Relaxed structures from a DFT study of the reaction PH2* → PH* + H* (decomposition of an adsorbed fragment; the group's H moves to a surface As atom that is three or more bonds from its site, and its P atom bonds to a surface Ga atom that is two bonds from its site) at a threefold atom at the trench's edge and the dimer atom that it bears (Ga-PH2 and As-H) on otherwise clean GaAs(001)-β2(2×4)

They can include metastable forms and reference structures, such as a clean host or a free molecule. Learned potentials proposed many of the starting structures, and made any amorphous part.

A slab (As56Ga44H27P), relaxed in r2SCAN+rVV10 with the first 56 atoms held:
128
Lattice="15.9741 0 0 0 15.9741 0 0 0 22.5" pbc="T T F"
H 0.833 0 6
H 3.16 0 6
H 7.154 0 6
H 8.82 0 6
H 11.147 0 6
H 15.141 0 6
H 3.16 3.994 6
H 4.827 3.994 6
H 7.154 3.994 6
H 11.147 3.994 6
H 12.814 3.994 6
H 15.141 3.994 6
H 0.833 7.987 6
H 3.16 7.987 6
H 7.154 7.987 6
H 8.82 7.987 6
H 11.147 7.987 6
H 15.141 7.987 6
H 3.16 11.981 6
H 4.827 11.981 6
H 7.154 11.981 6
H 11.147 11.981 6
H 12.814 11.981 6
H 15.141 11.981 6
As 1.997 0 6.994
As 5.99 0 6.994
As 9.984 0 6.994
As 13.977 0 6.994
As 1.997 3.994 6.994
As 5.99 3.994 6.994
As 9.984 3.994 6.994
As 13.977 3.994 6.994
As 1.997 7.987 6.994
As 5.99 7.987 6.994
As 9.984 7.987 6.994
As 13.977 7.987 6.994
As 1.997 11.981 6.994
As 5.99 11.981 6.994
As 9.984 11.981 6.994
As 13.977 11.981 6.994
Ga 1.997 1.997 8.406
Ga 5.99 1.997 8.406
Ga 9.984 1.997 8.406
Ga 13.977 1.997 8.406
Ga 1.997 5.99 8.406
Ga 5.99 5.99 8.406
Ga 9.984 5.99 8.406
Ga 13.977 5.99 8.406
Ga 1.997 9.984 8.406
Ga 5.99 9.984 8.406
Ga 9.984 9.984 8.406
Ga 13.977 9.984 8.406
Ga 1.997 13.977 8.406
Ga 5.99 13.977 8.406
Ga 9.984 13.977 8.406
Ga 13.977 13.977 8.406
As 4.013 2.006 9.806
As 11.974 1.962 9.758
As 0.047 2.078 9.76
As 8.005 2.087 9.808
As 8.003 5.905 9.802
As 4.014 5.979 9.81
As 4.013 10 9.805
As 8.006 10.046 9.811
As 11.974 9.951 9.757
As 0.048 10.06 9.76
As 8.004 13.896 9.806
As 4.015 13.968 9.811
As 12.047 5.989 9.914
As 15.954 5.952 9.899
As 15.958 13.941 9.896
As 12.048 13.978 9.9
Ga 8.06 0.005 11.067
Ga 4.064 7.992 11.146
Ga 8.078 7.963 11.086
Ga 4.076 0.001 11.158
Ga 12.334 0.071 11.223
Ga 15.78 0.106 11.159
Ga 12.302 8.073 11.242
Ga 15.766 8.09 11.165
Ga 12.17 3.872 11.293
Ga 4.09 3.99 11.283
Ga 12.211 11.878 11.26
Ga 15.914 11.909 11.344
Ga 4.098 11.983 11.289
Ga 8.054 11.972 11.34
Ga 15.898 3.92 11.353
Ga 8.07 4.007 11.358
As 1.94 8.006 12.449
As 6.08 7.997 12.45
As 10.141 7.954 12.434
As 10.151 15.97 12.415
As 1.949 0.014 12.451
As 6.09 0.002 12.461
As 14.076 0.723 12.816
As 14.027 3.264 12.824
As 2.082 3.987 12.761
As 6.06 3.972 12.83
As 10.074 3.99 12.764
As 14.066 8.727 12.823
As 14.036 11.268 12.811
As 2.087 11.984 12.759
As 6.066 11.986 12.839
As 10.092 11.983 12.764
Ga 2.683 1.851 13.824
Ga 9.495 1.851 13.796
Ga 2.634 6.141 13.801
Ga 2.672 9.847 13.816
Ga 9.513 9.839 13.78
Ga 2.67 14.134 13.805
Ga 9.468 14.126 13.797
Ga 5.941 6.166 14.032
Ga 6.082 1.783 14.112
Ga 10.184 6.119 14.065
Ga 6.055 9.79 14.086
Ga 6.078 14.185 14.1
As 8.06 6.828 15.197
P 12.167 6.12 15.288
As 4.137 1.246 15.615
As 8.044 1.255 15.603
As 4.095 6.734 15.602
As 4.127 9.245 15.61
As 8.035 9.283 15.586
As 4.129 14.712 15.602
As 8.031 14.718 15.609
H 11.797 7.261 16.056
H 11.659 5.207 16.254
H 8.036 6.383 16.64

A slab (As56Ga44H27P), relaxed in r2SCAN+rVV10 with the first 56 atoms held:
128
Lattice="15.9741 0 0 0 15.9741 0 0 0 22.5" pbc="T T F"
H 0.833 0 6
H 3.16 0 6
H 7.154 0 6
H 8.82 0 6
H 11.147 0 6
H 15.141 0 6
H 3.16 3.994 6
H 4.827 3.994 6
H 7.154 3.994 6
H 11.147 3.994 6
H 12.814 3.994 6
H 15.141 3.994 6
H 0.833 7.987 6
H 3.16 7.987 6
H 7.154 7.987 6
H 8.82 7.987 6
H 11.147 7.987 6
H 15.141 7.987 6
H 3.16 11.981 6
H 4.827 11.981 6
H 7.154 11.981 6
H 11.147 11.981 6
H 12.814 11.981 6
H 15.141 11.981 6
As 1.997 0 6.994
As 5.99 0 6.994
As 9.984 0 6.994
As 13.977 0 6.994
As 1.997 3.994 6.994
As 5.99 3.994 6.994
As 9.984 3.994 6.994
As 13.977 3.994 6.994
As 1.997 7.987 6.994
As 5.99 7.987 6.994
As 9.984 7.987 6.994
As 13.977 7.987 6.994
As 1.997 11.981 6.994
As 5.99 11.981 6.994
As 9.984 11.981 6.994
As 13.977 11.981 6.994
Ga 1.997 1.997 8.406
Ga 5.99 1.997 8.406
Ga 9.984 1.997 8.406
Ga 13.977 1.997 8.406
Ga 1.997 5.99 8.406
Ga 5.99 5.99 8.406
Ga 9.984 5.99 8.406
Ga 13.977 5.99 8.406
Ga 1.997 9.984 8.406
Ga 5.99 9.984 8.406
Ga 9.984 9.984 8.406
Ga 13.977 9.984 8.406
Ga 1.997 13.977 8.406
Ga 5.99 13.977 8.406
Ga 9.984 13.977 8.406
Ga 13.977 13.977 8.406
As 0.046 10.067 9.749
As 4.013 1.997 9.81
As 11.969 1.964 9.77
As 0.054 2.054 9.759
As 8.021 2.1 9.844
As 7.991 5.887 9.788
As 4.011 5.982 9.81
As 4.009 9.998 9.801
As 11.976 9.971 9.757
As 7.99 10.084 9.788
As 8.02 13.858 9.84
As 4.015 13.965 9.808
As 12.046 6.026 9.901
As 15.96 5.974 9.885
As 15.956 13.924 9.896
As 12.049 13.955 9.908
Ga 7.98 7.984 10.994
Ga 8.077 15.961 11.065
Ga 12.284 0.047 11.221
Ga 15.831 0.074 11.163
Ga 11.945 3.932 11.249
Ga 4.046 7.996 11.15
Ga 15.736 8.111 11.159
Ga 4.101 15.964 11.16
Ga 0.166 3.946 11.286
Ga 4.134 3.988 11.271
Ga 12.218 8.099 11.27
Ga 12.145 11.865 11.338
Ga 4.122 11.978 11.289
Ga 8.111 4.046 11.417
Ga 8.131 11.92 11.435
Ga 15.908 11.895 11.359
As 9.987 8.015 12.272
As 14.049 3.158 12.427
As 1.912 8.019 12.429
As 6.046 8.003 12.448
As 10.153 15.955 12.447
As 1.973 15.968 12.465
As 6.108 15.963 12.468
As 2.096 11.976 12.748
As 14.079 0.68 12.8
As 2.149 3.983 12.801
As 6.069 3.973 12.847
As 14.04 8.714 12.817
As 14.035 11.251 12.824
As 6.074 11.966 12.846
As 10.106 4.108 12.937
As 10.135 11.811 12.919
Ga 2.707 1.817 13.843
Ga 9.533 1.864 13.824
Ga 2.606 6.186 13.809
Ga 2.645 9.842 13.826
Ga 9.546 14.033 13.803
Ga 2.692 14.101 13.815
H 14.025 3.619 13.866
Ga 5.889 6.174 14.033
Ga 6.105 1.771 14.114
Ga 10.156 6.466 14.128
Ga 6.065 9.781 14.114
Ga 6.107 14.158 14.097
Ga 9.967 9.497 14.219
As 7.952 6.85 15.221
P 11.591 7.991 15.281
As 4.161 1.23 15.629
As 8.063 1.231 15.604
As 4.043 6.739 15.618
As 4.084 9.247 15.61
As 7.949 9.289 15.626
As 4.153 14.696 15.602
As 8.069 14.694 15.581
H 10.904 7.908 16.53
H 7.973 6.319 16.635

A slab (As56Ga44H27P), relaxed in r2SCAN+rVV10 with the first 56 atoms held:
128
Lattice="15.9741 0 0 0 15.9741 0 0 0 22.5" pbc="T T F"
H 0.833 0 6
H 3.16 0 6
H 7.154 0 6
H 8.82 0 6
H 11.147 0 6
H 15.141 0 6
H 3.16 3.994 6
H 4.827 3.994 6
H 7.154 3.994 6
H 11.147 3.994 6
H 12.814 3.994 6
H 15.141 3.994 6
H 0.833 7.987 6
H 3.16 7.987 6
H 7.154 7.987 6
H 8.82 7.987 6
H 11.147 7.987 6
H 15.141 7.987 6
H 3.16 11.981 6
H 4.827 11.981 6
H 7.154 11.981 6
H 11.147 11.981 6
H 12.814 11.981 6
H 15.141 11.981 6
As 1.997 0 6.994
As 5.99 0 6.994
As 9.984 0 6.994
As 13.977 0 6.994
As 1.997 3.994 6.994
As 5.99 3.994 6.994
As 9.984 3.994 6.994
As 13.977 3.994 6.994
As 1.997 7.987 6.994
As 5.99 7.987 6.994
As 9.984 7.987 6.994
As 13.977 7.987 6.994
As 1.997 11.981 6.994
As 5.99 11.981 6.994
As 9.984 11.981 6.994
As 13.977 11.981 6.994
Ga 1.997 1.997 8.406
Ga 5.99 1.997 8.406
Ga 9.984 1.997 8.406
Ga 13.977 1.997 8.406
Ga 1.997 5.99 8.406
Ga 5.99 5.99 8.406
Ga 9.984 5.99 8.406
Ga 13.977 5.99 8.406
Ga 1.997 9.984 8.406
Ga 5.99 9.984 8.406
Ga 9.984 9.984 8.406
Ga 13.977 9.984 8.406
Ga 1.997 13.977 8.406
Ga 5.99 13.977 8.406
Ga 9.984 13.977 8.406
Ga 13.977 13.977 8.406
As 0.053 10.099 9.741
As 4.013 1.998 9.804
As 11.973 1.975 9.769
As 0.047 2.072 9.756
As 8.019 2.101 9.84
As 7.99 5.878 9.785
As 4.009 5.98 9.81
As 4.007 9.999 9.806
As 11.973 9.985 9.767
As 7.991 10.088 9.792
As 8.021 13.861 9.843
As 4.015 13.971 9.809
As 12.045 5.949 9.901
As 15.959 5.912 9.884
As 12.047 13.976 9.912
As 15.958 13.954 9.893
Ga 7.953 7.978 10.977
Ga 15.954 8.071 11.047
Ga 4.051 7.992 11.148
Ga 8.082 15.968 11.07
Ga 12.319 0.077 11.232
Ga 15.789 0.111 11.173
Ga 12.013 8.03 11.186
Ga 4.095 15.972 11.164
Ga 12.153 3.867 11.344
Ga 4.112 3.981 11.273
Ga 12.095 11.899 11.34
Ga 15.959 11.939 11.347
Ga 4.131 11.986 11.285
Ga 15.918 3.891 11.37
Ga 8.125 4.038 11.422
Ga 8.129 11.926 11.44
As 9.91 7.988 12.338
As 14.041 8.852 12.407
As 10.162 15.97 12.44
As 1.962 0.015 12.452
As 1.945 8.011 12.486
As 6.039 7.998 12.454
As 6.107 15.967 12.466
As 14.077 0.723 12.821
As 14.042 3.26 12.834
As 2.097 3.968 12.75
As 6.064 3.967 12.833
As 14.049 11.31 12.803
As 2.11 11.998 12.756
As 10.135 4.087 12.906
As 10.125 11.813 12.947
As 6.074 11.971 12.853
Ga 2.697 1.841 13.836
Ga 9.535 1.873 13.831
Ga 2.601 6.11 13.815
H 14.263 8.359 13.814
Ga 2.654 9.875 13.845
Ga 2.689 14.143 13.814
Ga 9.546 14.06 13.8
Ga 5.875 6.156 14.025
Ga 6.101 1.774 14.115
Ga 6.065 9.781 14.112
Ga 6.104 14.171 14.103
Ga 10.119 6.37 14.15
Ga 9.956 9.475 14.268
H 12.441 7.909 14.5
As 7.92 6.828 15.237
P 11.413 7.895 15.479
As 4.152 1.244 15.623
As 8.059 1.234 15.606
As 4.03 6.727 15.61
As 4.085 9.24 15.615
As 4.149 14.71 15.606
As 8.068 14.698 15.584
As 7.922 9.269 15.65
H 7.917 6.301 16.652
